Relaxed structures: Fm-3m Li2Se(110) on I-42d AgAlSe2(101)

3 cells of Li2Se(110) on 2 of AgAlSe2(101), with [001] along [010]; the film is strained by +0.4% and −1.8% in the plane and +0.3% along its normal. The learned potential PET-MAD placed the film on the substrate, for up to three pairs of terminations. DFT then relaxed up to 6 Å on each side of the interface, with the rest of the substrate held and the rest of the film rigid, and the same atoms of each slab alone.

The interface (16 Ag, 16 Al, 54 Li and 59 Se atoms), relaxed in r2SCAN+rVV10:
145
Lattice="5.9761 0 0 0 12.4091 0 0 0 51.84" pbc="T T F"
Se 3.868 2.917 6.578
Se 0.88 9.122 6.578
Ag 5.735 1.438 7.174
Ag 2.747 7.642 7.174
Ag 5.642 4.197 7.951
Ag 2.654 10.402 7.951
Se 1.631 0.427 8.438
Se 4.619 6.631 8.438
Al 3.069 2.38 8.722
Al 0.081 8.584 8.722
Se 1.736 4.245 9.501
Se 4.724 10.45 9.501
Al 2.989 6.187 10.146
Al 0.001 12.392 10.146
Se 4.474 1.778 10.601
Se 1.486 7.982 10.601
Ag 0 3.775 11.446
Ag 2.988 9.979 11.446
Se 4.264 5.686 12.101
Se 1.276 11.89 12.101
Ag 2.988 1.392 12.756
Ag 0 7.597 12.756
Se 1.494 3.408 13.601
Se 4.482 9.613 13.601
Al 2.988 5.214 14.065
Al 0 11.418 14.065
Se 4.7 0.92 14.72
Se 1.712 7.125 14.72
Al 0 2.831 15.374
Al 2.988 9.036 15.374
Se 4.482 4.637 15.838
Se 1.494 10.842 15.838
Ag 2.988 0.448 16.684
Ag 0 6.653 16.684
Se 1.276 2.359 17.338
Se 4.264 8.564 17.338
Ag 2.988 4.27 17.993
Ag 0 10.475 17.993
Se 4.482 0.082 18.839
Se 1.494 6.286 18.839
Al 0 1.887 19.302
Al 2.988 8.092 19.302
Se 4.7 3.798 19.957
Se 1.712 10.003 19.957
Al 0 5.709 20.612
Al 2.988 11.914 20.612
Se 1.494 1.311 21.076
Se 4.482 7.515 21.076
Ag 5.783 9.662 21.755
Ag 3.043 3.292 21.966
Se 1.28 5.175 22.585
Se 4.28 11.613 22.574
Ag 2.974 7.109 23.244
Ag 0.155 1.001 23.32
Se 1.475 9.223 23.76
Se 4.492 2.92 24.163
Al 2.993 10.907 24.449
Al 0.013 4.76 24.585
Se 4.778 6.733 25.124
Se 1.731 0.369 25.339
Al 0.129 8.681 25.663
Al 3.024 2.313 25.969
Se 4.483 10.388 26.214
Se 1.529 4.179 26.389
Li 5.537 0.181 26.519
Li 3.058 6.527 26.98
Se 1.494 8.52 27.51
Li 2.322 10.897 27.921
Se 4.119 1.583 27.974
Li 5.779 3.535 28.338
Li 0.396 6.732 28.643
Li 2.836 3.626 28.666
Se 4.332 5.495 28.795
Se 1.391 11.374 30.35
Li 2.788 1.084 30.357
Li 5.935 9.266 30.408
Li 5.871 1.031 30.455
Se 1.273 3.147 30.528
Li 2.829 5.346 30.738
Li 2.668 9.19 30.701
Li 5.739 5.212 30.802
Se 1.264 7.213 30.896
Se 4.314 1.031 32.538
Se 4.309 9.348 32.595
Li 2.804 11.41 32.597
Li 5.847 11.373 32.586
Li 2.781 3.09 32.656
Li 5.793 3.091 32.69
Se 4.274 5.142 32.814
Li 2.818 7.242 32.8
Li 5.734 7.254 32.794
Li 2.803 1.04 34.809
Li 5.783 1.04 34.809
Se 1.306 3.108 34.808
Li 2.803 5.176 34.809
Li 5.783 5.176 34.809
Se 1.306 7.244 34.808
Li 2.803 9.312 34.809
Li 5.783 9.312 34.809
Se 1.306 11.38 34.808
Se 4.294 1.04 36.919
Li 2.795 3.108 36.919
Li 5.791 3.108 36.919
Se 4.294 5.176 36.919
Li 2.795 7.244 36.919
Li 5.791 7.244 36.919
Se 4.294 9.312 36.919
Li 2.795 11.381 36.919
Li 5.791 11.38 36.919
Li 2.803 1.04 39.031
Li 5.783 1.04 39.031
Se 1.306 3.108 39.03
Li 2.803 5.176 39.031
Li 5.783 5.176 39.031
Se 1.306 7.244 39.03
Li 2.803 9.312 39.031
Li 5.783 9.312 39.031
Se 1.306 11.38 39.03
Se 4.292 1.039 41.111
Li 2.795 3.107 41.129
Li 5.79 3.109 41.13
Se 4.292 5.175 41.111
Li 2.795 7.243 41.129
Li 5.79 7.246 41.13
Se 4.292 9.312 41.111
Li 2.795 11.38 41.129
Li 5.79 11.382 41.13
Li 2.821 1.038 43.226
Li 5.746 1.039 43.231
Li 2.821 5.175 43.226
Li 5.746 5.176 43.231
Li 2.821 9.311 43.226
Li 5.746 9.312 43.231
Se 1.301 3.107 43.273
Se 1.301 7.243 43.273
Se 1.301 11.38 43.273
Li 2.949 3.108 45.223
Li 5.623 3.106 45.221
Li 2.949 7.245 45.223
Li 5.623 7.243 45.221
Li 2.949 11.381 45.223
Li 5.623 11.379 45.221
Se 4.286 1.037 45.318
Se 4.286 5.173 45.318
Se 4.286 9.309 45.318

The strained slab of Fm-3m Li2Se(110) alone (54 Li and 27 Se atoms), relaxed in r2SCAN+rVV10:
81
Lattice="5.9761 0 0 0 12.4091 0 0 0 30.24" pbc="T T F"
Se 4.291 1.031 6.726
Se 4.292 5.169 6.725
Se 4.293 9.305 6.724
Li 2.951 3.104 6.828
Li 5.63 3.101 6.83
Li 2.951 7.24 6.826
Li 5.631 7.238 6.829
Li 2.949 11.375 6.822
Li 5.63 11.375 6.833
Li 2.827 1.032 8.811
Li 5.759 1.033 8.812
Se 1.306 3.101 8.772
Li 2.828 5.17 8.812
Li 5.76 5.17 8.809
Se 1.307 7.237 8.77
Li 2.828 9.307 8.811
Li 5.761 9.305 8.809
Se 1.307 11.374 8.771
Se 4.297 1.033 10.928
Li 2.796 3.103 10.911
Li 5.797 3.102 10.91
Se 4.297 5.17 10.928
Li 2.796 7.24 10.911
Li 5.795 7.238 10.912
Se 4.297 9.306 10.928
Li 2.796 11.376 10.911
Li 5.796 11.374 10.912
Li 2.808 1.034 13.006
Li 5.788 1.034 13.006
Se 1.311 3.102 13.006
Li 2.808 5.17 13.006
Li 5.788 5.171 13.006
Se 1.311 7.239 13.006
Li 2.808 9.307 13.006
Li 5.788 9.307 13.006
Se 1.311 11.375 13.006
Se 4.299 1.034 15.117
Li 2.8 3.102 15.117
Li 5.796 3.102 15.117
Se 4.299 5.17 15.117
Li 2.8 7.239 15.117
Li 5.796 7.239 15.117
Se 4.299 9.307 15.117
Li 2.8 11.375 15.117
Li 5.796 11.375 15.117
Li 2.808 1.034 17.228
Li 5.788 1.034 17.228
Se 1.311 3.102 17.228
Li 2.808 5.17 17.228
Li 5.788 5.171 17.228
Se 1.311 7.239 17.228
Li 2.808 9.307 17.228
Li 5.788 9.307 17.228
Se 1.311 11.375 17.228
Se 4.297 1.034 19.308
Li 2.801 3.101 19.327
Li 5.796 3.104 19.328
Se 4.297 5.17 19.308
Li 2.801 7.238 19.327
Li 5.796 7.24 19.328
Se 4.297 9.306 19.308
Li 2.801 11.374 19.327
Li 5.796 11.376 19.328
Li 2.826 1.033 21.423
Li 5.751 1.034 21.428
Li 2.826 5.169 21.423
Li 5.751 5.17 21.428
Li 2.826 9.305 21.423
Li 5.751 9.306 21.428
Se 1.307 3.101 21.471
Se 1.307 7.238 21.471
Se 1.307 11.374 21.471
Li 2.955 3.103 23.421
Li 5.629 3.101 23.419
Li 2.955 7.239 23.421
Li 5.629 7.237 23.419
Li 2.955 11.375 23.421
Li 5.629 11.374 23.419
Se 4.292 1.031 23.516
Se 4.292 5.167 23.516
Se 4.292 9.304 23.516

The interface (16 Ag, 16 Al, 54 Li and 59 Se atoms), relaxed in r2SCAN+rVV10:
145
Lattice="5.9761 0 0 0 12.4091 0 0 0 51.84" pbc="T T F"
Se 1.581 0.528 6.675
Se 4.569 6.733 6.675
Se 1.657 4.367 7.499
Se 4.645 10.572 7.499
Al 2.615 2.254 7.783
Al 5.603 8.458 7.783
Al 3.016 6.144 8.335
Al 0.028 12.348 8.335
Se 4.627 1.885 8.922
Se 1.639 8.09 8.922
Ag 0.173 3.979 9.627
Ag 3.161 10.183 9.627
Se 4.255 5.691 10.354
Se 1.267 11.896 10.354
Ag 3 1.404 10.941
Ag 0.012 7.609 10.941
Se 1.494 3.408 11.845
Se 4.482 9.613 11.845
Al 2.988 5.214 12.308
Al 0 11.418 12.308
Se 4.7 0.92 12.963
Se 1.712 7.125 12.963
Al 0 2.831 13.618
Al 2.988 9.036 13.618
Se 4.482 4.637 14.081
Se 1.494 10.842 14.081
Ag 2.988 0.448 14.927
Ag 0 6.653 14.927
Se 1.276 2.359 15.582
Se 4.264 8.564 15.582
Ag 2.988 4.27 16.236
Ag 0 10.475 16.236
Se 4.482 0.082 17.082
Se 1.494 6.286 17.082
Al 0 1.887 17.546
Al 2.988 8.092 17.546
Se 4.7 3.798 18.2
Se 1.712 10.003 18.2
Al 0 5.709 18.855
Al 2.988 11.914 18.855
Se 1.494 1.311 19.319
Se 4.482 7.515 19.319
Ag 2.988 3.326 20.164
Ag 0 9.531 20.164
Se 1.276 5.237 20.819
Se 4.264 11.442 20.819
Ag 0.086 0.851 21.532
Ag 3 7.13 21.467
Se 4.607 2.945 22.217
Se 1.418 9.106 22.343
Al 2.933 10.917 22.719
Al 0.05 4.761 22.827
Se 1.897 0.532 23.423
Se 4.553 6.555 23.503
Al 3.235 2.459 24.081
Al 5.827 8.502 24.083
Se 1.699 4.274 24.537
Se 4.4 10.387 24.501
Ag 5.786 0.195 24.811
Ag 2.856 6.557 25.694
Ag 2.457 9.59 26.006
Se 4.426 1.949 26.068
Se 0.495 7.928 26.234
Ag 0.918 2.576 26.425
Li 4.418 8.577 28.146
Li 3.924 0.528 28.183
Li 4.051 4.282 28.286
Se 2.899 6.498 28.413
Se 2.714 10.749 28.397
Li 1.141 0.295 28.488
Li 1.231 4.668 28.516
Li 1.441 8.596 28.491
Se 2.312 2.467 28.611
Se 5.528 0.354 30.432
Se 5.702 8.63 30.439
Li 4.139 10.668 30.443
Li 4.022 2.424 30.527
Se 5.582 4.501 30.46
Li 1.217 6.567 30.495
Li 4.211 6.578 30.498
Li 1.165 10.707 30.471
Li 0.971 2.425 30.628
Li 1.103 0.337 32.58
Li 4.105 0.347 32.586
Se 2.601 2.425 32.627
Li 1.121 4.514 32.592
Li 4.115 4.501 32.592
Se 2.645 6.572 32.596
Li 1.144 8.637 32.59
Li 4.158 8.641 32.571
Se 2.631 10.696 32.589
Se 5.612 0.36 34.705
Li 1.133 2.428 34.705
Li 4.113 2.428 34.705
Se 5.612 4.496 34.705
Li 1.133 6.564 34.705
Li 4.113 6.565 34.705
Se 5.612 8.633 34.705
Li 1.133 10.701 34.705
Li 4.113 10.701 34.705
Li 1.125 0.36 36.816
Li 4.121 0.36 36.816
Se 2.624 2.428 36.816
Li 1.125 4.497 36.816
Li 4.121 4.496 36.816
Se 2.624 6.565 36.816
Li 1.125 8.633 36.816
Li 4.121 8.633 36.816
Se 2.624 10.701 36.816
Se 5.612 0.36 38.927
Li 1.133 2.428 38.927
Li 4.113 2.428 38.927
Se 5.612 4.496 38.927
Li 1.133 6.564 38.927
Li 4.113 6.565 38.927
Se 5.612 8.633 38.927
Li 1.133 10.701 38.927
Li 4.113 10.701 38.927
Li 1.125 0.359 41.026
Li 4.12 0.361 41.027
Se 2.622 2.428 41.007
Li 1.125 4.495 41.026
Li 4.12 4.498 41.027
Se 2.622 6.564 41.007
Li 1.125 8.632 41.026
Li 4.12 8.634 41.027
Se 2.622 10.7 41.007
Li 1.151 2.427 43.122
Li 4.076 2.428 43.127
Li 1.151 6.563 43.122
Li 4.076 6.564 43.127
Li 1.151 10.7 43.122
Li 4.076 10.701 43.127
Se 5.608 0.359 43.169
Se 5.608 4.496 43.169
Se 5.608 8.632 43.169
Li 1.28 0.36 45.119
Li 3.953 0.359 45.118
Li 1.28 4.497 45.119
Li 3.953 4.495 45.118
Li 1.28 8.633 45.119
Li 3.953 8.631 45.118
Se 2.616 2.425 45.214
Se 2.616 6.562 45.214
Se 2.616 10.698 45.214
